Relaxed structures from a DFT study of an adlayer of (CH3)3CN on Si-terminated NbSi2(10-12)

They can include metastable forms and reference structures, such as a clean host or a free molecule. Learned potentials proposed many of the starting structures, and made any amorphous part.

A slab (C4H9NNb27Si60), relaxed in rev-vdW-DF2 with the first 45 atoms held:
101
Lattice="14.3393 0 0 -4.658 10.7008 0 0 0 27.5" pbc="T T F"
Si 10.837 1.617 6
Si 6.56 2.243 6.037
Si -0.275 5.184 6
Si 9.787 5.81 6.037
Si 2.952 8.751 6
Si -1.325 9.377 6.037
Si 13.782 0.504 6.487
Si 2.67 4.071 6.487
Si 5.897 7.638 6.487
Nb 8.364 0.541 6.881
Si 4.105 1.081 6.863
Nb 11.592 4.108 6.881
Si 7.332 4.648 6.863
Nb 0.479 7.674 6.881
Si 10.559 8.215 6.863
Nb 0.284 2.986 7.313
Nb 3.511 6.553 7.313
Nb 6.738 10.12 7.313
Nb 1.702 0.082 7.744
Nb 4.929 3.648 7.744
Nb 8.156 7.215 7.744
Si 9.119 3.031 7.763
Si -1.993 6.598 7.763
Si 1.234 10.165 7.763
Si 12.238 1.901 8.138
Si 1.126 5.468 8.138
Si 4.353 9.035 8.138
Si 6.803 2.023 8.588
Si 2.526 2.649 8.626
Si 10.03 5.59 8.588
Si 5.753 6.216 8.626
Si -1.082 9.157 8.588
Si 8.981 9.783 8.626
Si 9.748 0.911 9.076
Si -1.364 4.478 9.076
Si 1.863 8.045 9.076
Nb 4.331 0.947 9.47
Si 0.071 1.487 9.451
Nb 7.558 4.514 9.47
Si 3.298 5.054 9.451
Nb 10.785 8.081 9.47
Si 6.525 8.621 9.451
Nb 10.589 3.393 9.901
Nb -0.523 6.96 9.901
Nb 2.704 10.526 9.901
Nb 12.009 0.491 10.298
Si 5.079 3.417 10.323
Nb 0.896 4.06 10.309
Si 8.316 6.992 10.344
Nb 4.116 7.625 10.294
Si -2.799 10.555 10.323
Si 8.223 2.293 10.7
Si 11.457 5.86 10.704
Si 0.335 9.435 10.707
Si 2.726 2.426 11.248
Si 12.837 3.063 11.174
Si 5.949 6 11.223
Si 1.725 6.632 11.178
Si 9.198 9.575 11.237
Si 4.97 10.162 11.155
Si 5.708 1.309 11.704
Si 8.945 4.892 11.691
Si -2.18 8.436 11.698
Nb 0.309 1.386 12.04
Nb 3.536 4.945 12.041
Nb 6.794 8.487 12.117
Si 10.459 1.908 12.204
Si -0.652 5.467 12.215
Si 2.579 9.031 12.217
Nb 3.36 0.198 12.404
Nb 6.587 3.731 12.415
Nb 9.758 7.364 12.486
Si 12.23 0.293 12.905
Nb 7.972 0.881 12.854
Si 1.16 3.795 12.947
Nb 11.191 4.461 12.86
Si 4.368 7.374 12.911
Nb 0.074 8.019 12.86
Si 4.189 2.619 13.203
Si 7.341 6.017 13.23
Si -3.622 9.787 13.186
Si 12.837 2.642 13.579
Si 8.931 3.271 13.615
Si 1.699 6.178 13.573
Si -2.201 6.864 13.603
Si 4.988 9.8 13.565
Si 1.038 10.425 13.606
N 7.997 7.503 13.882
H 9.25 9.491 15.326
C 7.974 7.723 15.392
H 7.499 9.855 15.419
H 5.808 8.01 15.548
H 6.332 6.31 15.722
H 10.034 7.064 15.682
H 8.838 5.747 15.764
C 8.288 9.169 15.759
C 9.024 6.801 16.026
C 6.595 7.357 15.954
H 8.367 9.258 16.852
H 6.597 7.468 17.048
H 8.993 6.894 17.122

A slab (C4H9NNb27Si60), relaxed in rev-vdW-DF2 with the first 45 atoms held:
101
Lattice="14.3393 0 0 -4.658 10.7008 0 0 0 27.5" pbc="T T F"
Si 10.837 1.617 6
Si 6.56 2.243 6.037
Si -0.275 5.184 6
Si 9.787 5.81 6.037
Si 2.952 8.751 6
Si -1.325 9.377 6.037
Si 13.782 0.504 6.487
Si 2.67 4.071 6.487
Si 5.897 7.638 6.487
Nb 8.364 0.541 6.881
Si 4.105 1.081 6.863
Nb 11.592 4.108 6.881
Si 7.332 4.648 6.863
Nb 0.479 7.674 6.881
Si 10.559 8.215 6.863
Nb 0.284 2.986 7.313
Nb 3.511 6.553 7.313
Nb 6.738 10.12 7.313
Nb 1.702 0.082 7.744
Nb 4.929 3.648 7.744
Nb 8.156 7.215 7.744
Si 9.119 3.031 7.763
Si -1.993 6.598 7.763
Si 1.234 10.165 7.763
Si 12.238 1.901 8.138
Si 1.126 5.468 8.138
Si 4.353 9.035 8.138
Si 6.803 2.023 8.588
Si 2.526 2.649 8.626
Si 10.03 5.59 8.588
Si 5.753 6.216 8.626
Si -1.082 9.157 8.588
Si 8.981 9.783 8.626
Si 9.748 0.911 9.076
Si -1.364 4.478 9.076
Si 1.863 8.045 9.076
Nb 4.331 0.947 9.47
Si 0.071 1.487 9.451
Nb 7.558 4.514 9.47
Si 3.298 5.054 9.451
Nb 10.785 8.081 9.47
Si 6.525 8.621 9.451
Nb 10.589 3.393 9.901
Nb -0.523 6.96 9.901
Nb 2.704 10.526 9.901
Nb 12.009 0.493 10.309
Si 5.088 3.426 10.344
Nb 0.889 4.058 10.294
Si 8.313 6.989 10.323
Nb 4.124 7.624 10.298
Si -2.806 10.551 10.323
Si 8.23 2.293 10.704
Si 11.447 5.868 10.707
Si 0.338 9.428 10.7
Si 2.722 2.433 11.223
Si 12.837 3.065 11.178
Si 5.971 6.008 11.237
Si 1.743 6.596 11.155
Si 9.18 9.56 11.248
Si 4.952 10.197 11.174
Si 5.718 1.325 11.691
Si 8.932 4.869 11.698
Si -2.177 8.443 11.704
Nb 0.309 1.378 12.041
Nb 6.763 8.519 12.04
Nb 3.566 4.92 12.117
Si 10.46 1.9 12.215
Si -0.648 5.464 12.217
Si 2.574 9.041 12.204
Nb 3.359 0.164 12.416
Nb 9.814 7.331 12.404
Nb 6.531 3.797 12.486
Si 12.272 0.227 12.947
Nb 7.964 0.894 12.86
Si 1.14 3.807 12.91
Nb 11.186 4.452 12.86
Si 4.345 7.426 12.905
Nb 0.087 8.014 12.854
Si 4.115 2.45 13.229
Si 7.49 6.22 13.187
Si -3.696 9.753 13.204
Si 12.811 2.611 13.573
Si 8.912 3.297 13.603
Si 1.759 6.232 13.566
Si -2.189 6.858 13.606
Si 4.951 9.775 13.58
Si 1.046 10.405 13.615
N 4.768 3.936 13.882
H 6.003 5.937 15.321
C 4.744 4.157 15.392
H 4.249 6.285 15.421
H 2.576 4.421 15.546
H 3.118 2.728 15.728
H 6.812 3.521 15.683
H 5.63 2.19 15.762
C 5.046 5.607 15.757
C 5.804 3.246 16.026
C 3.369 3.779 15.955
H 5.13 5.696 16.851
H 3.37 3.895 17.049
H 5.771 3.338 17.122

A slab (C4H9NNb27Si60), relaxed in rev-vdW-DF2 with the first 45 atoms held:
101
Lattice="14.3393 0 0 -4.658 10.7008 0 0 0 27.5" pbc="T T F"
Si 10.837 1.617 6
Si 6.56 2.243 6.037
Si -0.275 5.184 6
Si 9.787 5.81 6.037
Si 2.952 8.751 6
Si -1.325 9.377 6.037
Si 13.782 0.504 6.487
Si 2.67 4.071 6.487
Si 5.897 7.638 6.487
Nb 8.364 0.541 6.881
Si 4.105 1.081 6.863
Nb 11.592 4.108 6.881
Si 7.332 4.648 6.863
Nb 0.479 7.674 6.881
Si 10.559 8.215 6.863
Nb 0.284 2.986 7.313
Nb 3.511 6.553 7.313
Nb 6.738 10.12 7.313
Nb 1.702 0.082 7.744
Nb 4.929 3.648 7.744
Nb 8.156 7.215 7.744
Si 9.119 3.031 7.763
Si -1.993 6.598 7.763
Si 1.234 10.165 7.763
Si 12.238 1.901 8.138
Si 1.126 5.468 8.138
Si 4.353 9.035 8.138
Si 6.803 2.023 8.588
Si 2.526 2.649 8.626
Si 10.03 5.59 8.588
Si 5.753 6.216 8.626
Si -1.082 9.157 8.588
Si 8.981 9.783 8.626
Si 9.748 0.911 9.076
Si -1.364 4.478 9.076
Si 1.863 8.045 9.076
Nb 4.331 0.947 9.47
Si 0.071 1.487 9.451
Nb 7.558 4.514 9.47
Si 3.298 5.054 9.451
Nb 10.785 8.081 9.47
Si 6.525 8.621 9.451
Nb 10.589 3.393 9.901
Nb -0.523 6.96 9.901
Nb 2.704 10.526 9.901
Nb 12.007 0.494 10.309
Si 5.08 3.432 10.32
Nb 0.896 4.058 10.316
Si 8.312 6.986 10.319
Nb 4.121 7.626 10.313
Si -2.783 10.557 10.336
Si 8.221 2.303 10.704
Si 11.445 5.866 10.705
Si 0.329 9.438 10.734
Si 2.743 2.413 11.23
Si 12.841 3.07 11.181
Si 1.72 6.634 11.189
Si 9.17 9.556 11.222
Si 4.956 10.2 11.174
Si 5.955 5.998 11.257
Si 5.69 1.333 11.707
Si 8.93 4.892 11.709
Si -2.19 8.45 11.693
Nb 0.314 1.381 12.035
Nb 3.536 4.95 12.033
Nb 6.768 8.514 12.036
Si 10.472 1.905 12.21
Si -0.633 5.458 12.212
Si 2.566 9.019 12.166
Nb 6.578 3.767 12.415
Nb 9.806 7.33 12.405
Nb 3.359 0.188 12.516
Si 12.273 0.226 12.944
Nb 7.998 0.91 12.865
Nb 11.193 4.446 12.86
Nb 0.045 8.043 12.905
Si 1.188 3.765 12.957
Si 4.378 7.381 12.957
Si 4.153 2.678 13.211
Si 7.421 6.205 13.214
Si -3.748 9.769 13.183
Si 12.802 2.594 13.576
Si 8.924 3.305 13.598
Si 1.663 6.144 13.581
Si -2.209 6.812 13.573
Si 4.988 9.774 13.573
Si 1.206 10.492 13.619
N -0.261 9.806 14.275
H -2.103 8.378 15.744
H -2.656 10.077 15.705
H 3.648 1.265 15.843
C -0.49 9.846 15.777
H 5.386 0.939 16.079
H 0.389 7.873 16.081
C -1.904 9.391 16.124
H 1.56 9.215 16.193
C 4.37 0.572 16.3
C 0.529 8.906 16.434
H -2.027 9.376 17.217
H 4.23 0.593 17.391
H 0.413 8.922 17.528

A slab (C4H9NNb27Si60), relaxed in rev-vdW-DF2 with the first 45 atoms held:
101
Lattice="14.3393 0 0 -4.658 10.7008 0 0 0 27.5" pbc="T T F"
Si 10.837 1.617 6
Si 6.56 2.243 6.037
Si -0.275 5.184 6
Si 9.787 5.81 6.037
Si 2.952 8.751 6
Si -1.325 9.377 6.037
Si 13.782 0.504 6.487
Si 2.67 4.071 6.487
Si 5.897 7.638 6.487
Nb 8.364 0.541 6.881
Si 4.105 1.081 6.863
Nb 11.592 4.108 6.881
Si 7.332 4.648 6.863
Nb 0.479 7.674 6.881
Si 10.559 8.215 6.863
Nb 0.284 2.986 7.313
Nb 3.511 6.553 7.313
Nb 6.738 10.12 7.313
Nb 1.702 0.082 7.744
Nb 4.929 3.648 7.744
Nb 8.156 7.215 7.744
Si 9.119 3.031 7.763
Si -1.993 6.598 7.763
Si 1.234 10.165 7.763
Si 12.238 1.901 8.138
Si 1.126 5.468 8.138
Si 4.353 9.035 8.138
Si 6.803 2.023 8.588
Si 2.526 2.649 8.626
Si 10.03 5.59 8.588
Si 5.753 6.216 8.626
Si -1.082 9.157 8.588
Si 8.981 9.783 8.626
Si 9.748 0.911 9.076
Si -1.364 4.478 9.076
Si 1.863 8.045 9.076
Nb 4.331 0.947 9.47
Si 0.071 1.487 9.451
Nb 7.558 4.514 9.47
Si 3.298 5.054 9.451
Nb 10.785 8.081 9.47
Si 6.525 8.621 9.451
Nb 10.589 3.393 9.901
Nb -0.523 6.96 9.901
Nb 2.704 10.526 9.901
Nb 12.008 0.502 10.31
Si 5.073 3.432 10.333
Nb 0.893 4.066 10.304
Si 8.309 6.988 10.321
Nb 4.116 7.614 10.332
Si -2.795 10.562 10.318
Si 8.227 2.291 10.706
Si 11.452 5.865 10.706
Si 0.327 9.434 10.699
Si 12.837 3.065 11.165
Si 5.956 5.984 11.249
Si 1.718 6.618 11.174
Si 9.183 9.566 11.245
Si 4.951 10.184 11.157
Si 2.719 2.45 11.273
Si 5.699 1.323 11.705
Si 8.959 4.871 11.677
Si -2.187 8.465 11.702
Nb 0.301 1.382 12.044
Nb 6.767 8.515 12.049
Nb 3.527 4.957 12.059
Si 10.467 1.926 12.221
Si -0.705 5.468 12.171
Si 2.51 9.089 12.188
Nb 3.354 0.206 12.404
Nb 6.611 3.752 12.402
Nb 9.82 7.333 12.401
Si 12.295 0.33 12.932
Nb 7.961 0.908 12.87
Si 1.12 3.913 12.943
Nb 11.189 4.465 12.87
Si 4.411 7.672 12.948
Nb 0.059 8.042 12.853
Si 4.219 2.62 13.216
Si 7.509 6.198 13.152
Si -3.692 9.769 13.209
Si 12.973 2.791 13.585
Si 8.912 3.319 13.619
Si 1.766 6.288 13.591
Si -2.19 6.871 13.62
Si 5.279 10.15 13.578
Si 1.021 10.455 13.639
N 3.583 6.414 13.954
H 5.651 5.046 15.215
H 5.99 6.796 15.356
H 3.262 4.177 15.541
C 3.872 6.277 15.46
C 5.344 5.978 15.711
H 4.078 8.436 15.749
C 3.039 5.13 16.043
H 1.954 5.323 15.967
H 2.417 7.83 15.973
C 3.481 7.596 16.138
H 5.516 5.863 16.792
H 3.274 5.022 17.112
H 3.658 7.527 17.222

A slab (C4H9NNb27Si60), relaxed in rev-vdW-DF2 with the first 45 atoms held:
101
Lattice="14.3393 0 0 -4.658 10.7008 0 0 0 27.5" pbc="T T F"
Si 10.837 1.617 6
Si 6.56 2.243 6.037
Si -0.275 5.184 6
Si 9.787 5.81 6.037
Si 2.952 8.751 6
Si -1.325 9.377 6.037
Si 13.782 0.504 6.487
Si 2.67 4.071 6.487
Si 5.897 7.638 6.487
Nb 8.364 0.541 6.881
Si 4.105 1.081 6.863
Nb 11.592 4.108 6.881
Si 7.332 4.648 6.863
Nb 0.479 7.674 6.881
Si 10.559 8.215 6.863
Nb 0.284 2.986 7.313
Nb 3.511 6.553 7.313
Nb 6.738 10.12 7.313
Nb 1.702 0.082 7.744
Nb 4.929 3.648 7.744
Nb 8.156 7.215 7.744
Si 9.119 3.031 7.763
Si -1.993 6.598 7.763
Si 1.234 10.165 7.763
Si 12.238 1.901 8.138
Si 1.126 5.468 8.138
Si 4.353 9.035 8.138
Si 6.803 2.023 8.588
Si 2.526 2.649 8.626
Si 10.03 5.59 8.588
Si 5.753 6.216 8.626
Si -1.082 9.157 8.588
Si 8.981 9.783 8.626
Si 9.748 0.911 9.076
Si -1.364 4.478 9.076
Si 1.863 8.045 9.076
Nb 4.331 0.947 9.47
Si 0.071 1.487 9.451
Nb 7.558 4.514 9.47
Si 3.298 5.054 9.451
Nb 10.785 8.081 9.47
Si 6.525 8.621 9.451
Nb 10.589 3.393 9.901
Nb -0.523 6.96 9.901
Nb 2.704 10.526 9.901
Nb 12.015 0.491 10.307
Si 5.087 3.427 10.322
Nb 0.891 4.062 10.31
Si 8.304 6.994 10.311
Nb 4.119 7.631 10.313
Si -2.8 10.569 10.318
Si 8.226 2.303 10.707
Si 11.45 5.863 10.703
Si 0.342 9.432 10.71
Si 12.837 3.058 11.179
Si 5.951 6 11.245
Si 1.726 6.64 11.193
Si 4.95 10.21 11.178
Si 2.722 2.435 11.254
Si 9.188 9.557 11.317
Si 5.719 1.338 11.703
Si 8.94 4.897 11.694
Si -2.155 8.434 11.656
Nb 3.544 4.952 12.042
Nb 6.757 8.524 12.03
Nb 0.301 1.37 12.055
Si 10.454 1.917 12.228
Si -0.637 5.46 12.191
Si 2.583 9.032 12.219
Nb 3.383 0.207 12.382
Nb 6.598 3.776 12.399
Nb 9.812 7.307 12.437
Si 12.229 0.264 12.932
Nb 7.97 0.902 12.867
Si 1.168 3.787 12.933
Nb 11.205 4.502 12.87
Nb 0.085 8.022 12.882
Si 4.394 7.367 12.953
Si 4.198 2.635 13.208
Si 7.397 6.203 13.209
Si -3.528 9.778 13.225
Si 12.85 2.672 13.591
Si 8.938 3.323 13.621
Si 1.696 6.166 13.589
Si 4.933 9.75 13.577
Si 1.046 10.427 13.594
Si -2.287 7.056 13.718
N 10.665 8.33 14.284
H 8.145 8.597 15.318
H 9.011 10.144 15.525
H 9.393 6.377 15.724
C 10.273 8.376 15.74
C 8.937 9.106 15.888
H -2.867 10.163 16.113
H 11.098 6.409 16.237
C 10.142 6.954 16.289
H -1.996 8.632 16.387
C -2.969 9.135 16.499
H 8.64 9.138 16.947
H 9.833 6.993 17.345
H -3.213 9.192 17.57

A slab (C8H18N2Nb27Si60), relaxed in rev-vdW-DF2 with the first 45 atoms held:
115
Lattice="14.3393 0 0 -4.658 10.7008 0 0 0 27.5" pbc="T T F"
Si 10.837 1.617 6
Si 6.56 2.243 6.037
Si -0.275 5.184 6
Si 9.787 5.81 6.037
Si 2.952 8.751 6
Si -1.325 9.377 6.037
Si 13.782 0.504 6.487
Si 2.67 4.071 6.487
Si 5.897 7.638 6.487
Nb 8.364 0.541 6.881
Si 4.105 1.081 6.863
Nb 11.592 4.108 6.881
Si 7.332 4.648 6.863
Nb 0.479 7.674 6.881
Si 10.559 8.215 6.863
Nb 0.284 2.986 7.313
Nb 3.511 6.553 7.313
Nb 6.738 10.12 7.313
Nb 1.702 0.082 7.744
Nb 4.929 3.648 7.744
Nb 8.156 7.215 7.744
Si 9.119 3.031 7.763
Si -1.993 6.598 7.763
Si 1.234 10.165 7.763
Si 12.238 1.901 8.138
Si 1.126 5.468 8.138
Si 4.353 9.035 8.138
Si 6.803 2.023 8.588
Si 2.526 2.649 8.626
Si 10.03 5.59 8.588
Si 5.753 6.216 8.626
Si -1.082 9.157 8.588
Si 8.981 9.783 8.626
Si 9.748 0.911 9.076
Si -1.364 4.478 9.076
Si 1.863 8.045 9.076
Nb 4.331 0.947 9.47
Si 0.071 1.487 9.451
Nb 7.558 4.514 9.47
Si 3.298 5.054 9.451
Nb 10.785 8.081 9.47
Si 6.525 8.621 9.451
Nb 10.589 3.393 9.901
Nb -0.523 6.96 9.901
Nb 2.704 10.526 9.901
Nb 12.011 0.492 10.299
Si 5.074 3.426 10.32
Nb 0.899 4.059 10.316
Si 8.316 6.989 10.338
Nb 4.116 7.624 10.299
Si -2.781 10.554 10.336
Si 8.224 2.291 10.693
Si 11.455 5.854 10.697
Si 0.33 9.432 10.73
Si 4.972 10.155 11.146
Si 2.745 2.411 11.223
Si 12.843 3.066 11.173
Si 5.95 6 11.226
Si 1.721 6.629 11.185
Si 9.182 9.567 11.21
Si 5.69 1.32 11.698
Si 8.941 4.89 11.691
Si -2.189 8.423 11.683
Nb 0.312 1.385 12.043
Nb 3.535 4.942 12.035
Nb 6.795 8.484 12.12
Si 10.471 1.913 12.2
Si -0.637 5.46 12.213
Si 2.564 9.014 12.168
Nb 6.581 3.727 12.421
Nb 3.364 0.186 12.504
Nb 9.754 7.355 12.476
Si 12.236 0.3 12.904
Nb 8.001 0.906 12.856
Nb 11.191 4.454 12.855
Si 4.367 7.397 12.92
Nb 0.038 8.037 12.901
Si 1.195 3.768 12.959
Si -3.673 9.787 13.149
Si 4.138 2.66 13.211
Si 7.343 6.019 13.229
Si 12.837 2.644 13.581
Si 8.938 3.28 13.608
Si 1.668 6.152 13.577
Si -2.219 6.815 13.578
Si 5.096 9.896 13.563
Si 1.204 10.493 13.616
N 7.99 7.508 13.884
N -0.254 9.794 14.277
H 9.269 9.48 15.305
C 7.972 7.731 15.391
H 7.528 9.871 15.424
H 5.811 8.047 15.549
H 6.313 6.343 15.73
H 10.022 7.036 15.668
H -2.205 8.486 15.682
H -2.633 10.224 15.702
H 8.805 5.743 15.773
C 8.311 9.174 15.754
C -0.492 9.83 15.775
H 3.797 1.28 15.859
C 9.011 6.796 16.026
C 6.59 7.387 15.958
H 5.5 0.827 16.135
H 0.241 7.797 16.069
C -1.939 9.468 16.101
H 1.504 9.051 16.194
C 4.455 0.531 16.325
C 0.452 8.815 16.43
H 8.407 9.263 16.847
H 8.991 6.899 17.122
H 6.596 7.504 17.052
H -2.072 9.423 17.193
H 4.289 0.548 17.413
H 0.332 8.832 17.524

A slab (C8H18N2Nb27Si60), relaxed in rev-vdW-DF2 with the first 45 atoms held:
115
Lattice="14.3393 0 0 -4.658 10.7008 0 0 0 27.5" pbc="T T F"
Si 10.837 1.617 6
Si 6.56 2.243 6.037
Si -0.275 5.184 6
Si 9.787 5.81 6.037
Si 2.952 8.751 6
Si -1.325 9.377 6.037
Si 13.782 0.504 6.487
Si 2.67 4.071 6.487
Si 5.897 7.638 6.487
Nb 8.364 0.541 6.881
Si 4.105 1.081 6.863
Nb 11.592 4.108 6.881
Si 7.332 4.648 6.863
Nb 0.479 7.674 6.881
Si 10.559 8.215 6.863
Nb 0.284 2.986 7.313
Nb 3.511 6.553 7.313
Nb 6.738 10.12 7.313
Nb 1.702 0.082 7.744
Nb 4.929 3.648 7.744
Nb 8.156 7.215 7.744
Si 9.119 3.031 7.763
Si -1.993 6.598 7.763
Si 1.234 10.165 7.763
Si 12.238 1.901 8.138
Si 1.126 5.468 8.138
Si 4.353 9.035 8.138
Si 6.803 2.023 8.588
Si 2.526 2.649 8.626
Si 10.03 5.59 8.588
Si 5.753 6.216 8.626
Si -1.082 9.157 8.588
Si 8.981 9.783 8.626
Si 9.748 0.911 9.076
Si -1.364 4.478 9.076
Si 1.863 8.045 9.076
Nb 4.331 0.947 9.47
Si 0.071 1.487 9.451
Nb 7.558 4.514 9.47
Si 3.298 5.054 9.451
Nb 10.785 8.081 9.47
Si 6.525 8.621 9.451
Nb 10.589 3.393 9.901
Nb -0.523 6.96 9.901
Nb 2.704 10.526 9.901
Nb 12.002 0.479 10.331
Si 5.092 3.429 10.34
Nb 0.891 4.067 10.297
Si 8.302 6.997 10.334
Nb 4.126 7.629 10.303
Si -2.81 10.548 10.32
Si 8.217 2.292 10.693
Si 11.452 5.856 10.702
Si 0.341 9.422 10.695
Si 1.745 6.595 11.146
Si 2.725 2.433 11.195
Si 12.838 3.048 11.154
Si 9.184 9.548 11.242
Si 4.945 10.181 11.169
Si 5.974 6.03 11.251
Si 5.703 1.329 11.688
Si 8.922 4.867 11.692
Si -2.155 8.419 11.675
Nb 0.315 1.377 12.053
Nb 3.559 4.914 12.121
Nb 6.756 8.53 12.065
Si 10.384 1.96 12.182
Si -0.643 5.486 12.221
Si 2.52 9.037 12.158
Nb 3.365 0.157 12.407
Nb 9.838 7.313 12.4
Nb 6.52 3.8 12.49
Nb 7.94 0.914 12.847
Si 12.297 0.556 12.938
Si 1.174 3.894 12.905
Nb 11.177 4.471 12.865
Si 4.335 7.532 12.929
Nb 0.083 8.023 12.859
Si 4.075 2.443 13.222
Si 7.51 6.21 13.202
Si -3.618 9.742 13.152
Si -1.171 3.031 13.573
Si 8.891 3.331 13.639
Si 1.93 6.43 13.575
Si -2.195 6.875 13.62
Si 4.995 9.881 13.595
Si 1.05 10.404 13.629
N 4.762 3.905 13.89
N 6.808 10.022 13.963
H 8.947 8.818 15.271
C 4.721 4.091 15.401
H 6.169 5.701 15.432
H 4.47 6.258 15.373
H 9.183 10.587 15.368
H 2.587 4.565 15.549
C 7.097 9.946 15.472
H 6.638 7.827 15.585
H 11.818 1.422 15.705
H 2.955 2.82 15.655
H 6.713 3.247 15.691
C 8.583 9.743 15.741
H 5.402 2.046 15.78
C 5.149 5.499 15.79
C 3.308 3.829 15.934
H 10.203 0.713 15.958
C 5.683 3.08 16.039
H 5.241 8.877 15.965
C 11.281 0.554 16.119
C 6.335 8.764 16.07
H 8.751 9.667 16.826
H 5.145 5.599 16.886
H 3.307 3.894 17.032
H 5.662 3.179 17.135
H 6.556 8.69 17.145
H 11.469 0.523 17.203

A slab (C8H18N2Nb27Si60), relaxed in rev-vdW-DF2 with the first 45 atoms held:
115
Lattice="14.3393 0 0 -4.658 10.7008 0 0 0 27.5" pbc="T T F"
Si 10.837 1.617 6
Si 6.56 2.243 6.037
Si -0.275 5.184 6
Si 9.787 5.81 6.037
Si 2.952 8.751 6
Si -1.325 9.377 6.037
Si 13.782 0.504 6.487
Si 2.67 4.071 6.487
Si 5.897 7.638 6.487
Nb 8.364 0.541 6.881
Si 4.105 1.081 6.863
Nb 11.592 4.108 6.881
Si 7.332 4.648 6.863
Nb 0.479 7.674 6.881
Si 10.559 8.215 6.863
Nb 0.284 2.986 7.313
Nb 3.511 6.553 7.313
Nb 6.738 10.12 7.313
Nb 1.702 0.082 7.744
Nb 4.929 3.648 7.744
Nb 8.156 7.215 7.744
Si 9.119 3.031 7.763
Si -1.993 6.598 7.763
Si 1.234 10.165 7.763
Si 12.238 1.901 8.138
Si 1.126 5.468 8.138
Si 4.353 9.035 8.138
Si 6.803 2.023 8.588
Si 2.526 2.649 8.626
Si 10.03 5.59 8.588
Si 5.753 6.216 8.626
Si -1.082 9.157 8.588
Si 8.981 9.783 8.626
Si 9.748 0.911 9.076
Si -1.364 4.478 9.076
Si 1.863 8.045 9.076
Nb 4.331 0.947 9.47
Si 0.071 1.487 9.451
Nb 7.558 4.514 9.47
Si 3.298 5.054 9.451
Nb 10.785 8.081 9.47
Si 6.525 8.621 9.451
Nb 10.589 3.393 9.901
Nb -0.523 6.96 9.901
Nb 2.704 10.526 9.901
Nb 12.001 0.49 10.299
Si 5.104 3.42 10.336
Nb 0.899 4.059 10.299
Si 8.301 6.993 10.32
Nb 4.126 7.626 10.316
Si -2.796 10.555 10.338
Si 8.215 2.299 10.73
Si 11.451 5.858 10.692
Si 0.342 9.421 10.697
Si 12.857 3.021 11.146
Si 2.727 2.433 11.21
Si 5.972 5.978 11.223
Si 1.731 6.633 11.173
Si 9.176 9.567 11.226
Si 4.948 10.196 11.185
Si 5.696 1.289 11.683
Si 8.917 4.887 11.698
Si -2.171 8.457 11.691
Nb 3.539 4.952 12.043
Nb 6.762 8.509 12.035
Nb 0.341 1.35 12.12
Si 10.449 1.88 12.168
Si -0.641 5.479 12.2
Si 2.59 9.027 12.213
Nb 9.808 7.293 12.421
Nb 3.3 0.221 12.476
Nb 6.591 3.753 12.504
Si 12.251 0.264 12.92
Nb 7.924 0.903 12.901
Si 1.124 3.867 12.904
Nb 11.229 4.473 12.856
Nb 0.079 8.021 12.855
Si 4.422 7.335 12.959
Si 4.212 2.653 13.149
Si 7.366 6.227 13.211
Si -3.768 9.586 13.228
Si 12.981 2.761 13.563
Si 9.09 3.359 13.616
Si 1.725 6.212 13.581
Si -2.174 6.846 13.607
Si 4.896 9.719 13.577
Si 1.008 10.383 13.579
N 1.536 0.374 13.884
N 7.632 2.661 14.278
H 2.832 2.332 15.312
C 1.518 0.595 15.391
H 1.093 2.739 15.422
H 13.699 0.931 15.55
H 5.683 1.35 15.686
H 5.254 3.088 15.701
H 9.527 9.922 15.723
H -1.096 10.582 15.669
C 1.868 2.034 15.756
C 7.394 2.697 15.776
H -2.326 9.3 15.774
H 7.024 4.847 15.859
C 0.132 0.261 15.956
C -2.11 10.351 16.027
H 8.13 0.665 16.069
C 5.948 2.334 16.103
H 8.728 4.396 16.134
H 9.391 1.921 16.195
C 7.683 4.099 16.325
C 8.34 1.683 16.43
H 1.959 2.122 16.85
H 0.139 0.374 17.05
H -2.129 10.455 17.122
H 5.814 2.292 17.195
H 7.517 4.117 17.412
H 8.22 1.699 17.524
